Relaxed surfaces of Ba3Te2O7 (P-1)

Miller indices refer to the conventional cell with roughly a = 7.5 Å, b = 7.5 Å, c = 9.5 Å, alpha = 74.4°, beta = 103.2°, gamma = 105.3°. A slab's termination, or an adsorbate's site, needn't be the most stable one. Unless it was free, the lattice is the bulk crystal's, which may come from another functional.

A (001) slab (12 Ba, 28 O and 8 Te atoms), relaxed in r2SCAN:
48
Lattice="7.5217 0 0 -2.0339 7.2657 0 0 0 33.329" pbc="T T F"
O 0.436 5.792 8.073
Te 1.689 7.12 8.371
Te -0.816 3.725 8.574
O 5.619 2.204 8.97
O 2.898 6.28 9.542
Ba 0.01 0.246 9.703
O 2.764 0.833 9.659
O 0.575 3.158 9.702
O 5.768 4.815 9.788
Ba 3.253 3.527 9.853
Ba 4.263 0.332 11.968
O 6.754 0.772 11.991
O 4.015 2.87 12.131
Ba 6.537 3.298 12.051
Ba 0.041 0.1 14.336
O 2.723 0.482 14.336
O 2.995 6.115 14.292
O 0.524 2.828 14.375
Ba 3.259 3.406 14.448
O 5.892 4.63 14.457
O 5.133 1.464 15.321
Te 2.032 7.171 15.504
Te -0.504 3.73 15.653
O 0.745 5.02 16.143
O 0.439 0.401 17.186
Te 1.688 1.691 17.676
Te 4.64 5.515 17.825
O 3.573 3.957 18.008
O 2.814 0.791 18.872
Ba 5.447 2.015 18.88
O 0.66 2.593 18.954
O 5.983 4.939 18.993
Ba 1.143 5.321 18.993
O 3.677 6.572 19.037
O 4.691 2.551 21.198
Ba 2.169 2.123 21.278
O 1.952 4.649 21.338
Ba 4.443 5.089 21.361
O 2.938 0.606 23.54
Ba 5.453 1.894 23.476
O 0.609 2.263 23.627
Ba 1.175 5.175 23.626
O 5.942 4.588 23.67
O 3.774 6.407 23.787
O 3.087 3.217 24.359
Te 2.001 1.696 24.755
Te 4.983 5.567 24.958
O -1.286 6.894 25.256

A (-112) slab (18 Ba, 42 O and 12 Te atoms), relaxed in r2SCAN:
72
Lattice="9.1053 0 0 0.1302 13.0851 0 0 0 31.4309" pbc="T T F"
Ba 4.46 4.245 8.192
O 2 4.919 8.831
O 6.797 5.154 8.786
Te 7.035 6.992 9.024
Te 2.153 6.758 9.11
O 8.871 7.236 9.068
O 4.066 6.631 9.311
O 4.531 3.084 10.255
O 6.795 7.014 10.89
O 1.88 6.79 10.973
Ba 4.628 0.772 11.327
Ba 2.567 4.17 11.543
Ba 6.453 4.303 11.481
Ba 4.38 7.658 11.896
O 7 1.614 12.007
O 2.331 1.495 12.189
Ba 8.975 8.097 12.196
O 4.119 11.441 12.504
O 4.504 5.31 12.767
O 2.35 9.208 12.95
Te 2.348 11.084 12.986
O 6.279 9.041 13.203
Te 6.733 10.85 13.293
O 8.573 10.529 13.548
Te 6.927 1.677 13.867
O 5.012 1.752 13.931
Te 2.057 1.585 14.031
O 7.198 3.528 14.07
O 0.261 1.146 14.176
O 2.011 3.461 14.167
O 9.044 7.222 14.507
O 2.433 11.271 14.855
Ba 4.58 4.335 15.097
O 6.353 11.132 15.102
Ba 9.129 4.854 15.482
Ba 1.814 8.54 15.632
Ba 7.214 8.393 15.799
Ba 9.004 12.079 15.949
O 2.675 5.801 16.329
Ba 4.448 12.599 16.333
O 6.596 5.662 16.576
O 9.09 9.711 16.923
O 6.887 0.388 17.264
O 8.637 2.703 17.255
O 1.7 0.321 17.361
Te 6.841 2.263 17.4
O 3.886 2.097 17.5
Te 1.971 2.172 17.564
O 0.456 6.405 17.883
Te 2.295 6.084 18.138
O 2.749 7.893 18.228
Te 6.68 5.85 18.445
O 6.678 7.726 18.481
O 4.524 11.624 18.664
O 4.909 5.493 18.927
O 6.567 2.353 19.242
Ba 9.159 8.836 19.235
O 1.898 2.234 19.424
Ba 4.649 9.275 19.534
Ba 2.575 12.63 19.95
Ba 6.462 12.764 19.887
Ba 4.27 3.077 20.104
O 2.233 9.92 20.541
O 7.149 10.144 20.458
O 4.367 0.765 21.176
O 4.962 10.303 22.12
Te 6.876 10.176 22.321
O 0.157 9.698 22.363
Te 1.994 9.942 22.407
O 2.231 11.78 22.645
O 7.028 12.015 22.6
Ba 4.568 12.689 23.239

A (-111) slab (12 Ba, 28 O and 8 Te atoms), relaxed in r2SCAN:
48
Lattice="9.1053 0 0 -4.4032 9.8212 0 0 0 28.0602" pbc="T T F"
Ba 4.425 3.289 8.157
O 1.941 3.681 9.014
O 6.745 3.96 9.028
O 4.541 1.475 9.62
Ba 0.236 8.76 9.633
O -0.414 6.077 9.696
Te -2.205 5.596 9.923
Te 2.147 5.24 10.01
O 4.018 4.945 10.207
O 2.64 9.268 10.549
O -2.063 9.1 10.711
Ba 6.49 2.138 11.22
Ba 2.619 1.97 11.297
O 1.719 4.602 11.719
O -2.138 4.889 11.67
Te 2.554 8.541 12.26
O 0.64 8.619 12.346
O 4.996 7.908 12.384
Te -2.311 8.359 12.404
O 4.568 2.524 12.83
Ba 4.455 5.127 12.977
O 7.238 0.309 13.225
O 2.077 0.17 13.346
Ba -0.137 5.311 13.567
Ba 4.632 0.605 14.494
O 2.418 5.747 14.714
O 6.362 5.608 14.835
Ba 0.04 0.79 15.084
O -0.073 3.393 15.23
O -0.548 7.119 15.715
Te 2.402 7.379 15.656
O 4.201 7.83 15.676
Te -2.463 7.197 15.8
O 2.776 1.314 16.341
O 6.633 1.028 16.39
Ba 7.11 3.779 16.84
Ba 1.876 3.947 16.763
O 2.154 6.638 17.349
O -2.548 6.47 17.511
O 0.477 0.971 17.853
Te 2.348 0.676 18.05
Te 6.7 0.321 18.137
O -0.046 4.442 18.44
Ba -0.144 6.978 18.427
O 0.506 9.661 18.364
O 6.855 1.957 19.032
O 2.554 2.236 19.046
Ba 0.07 2.628 19.903
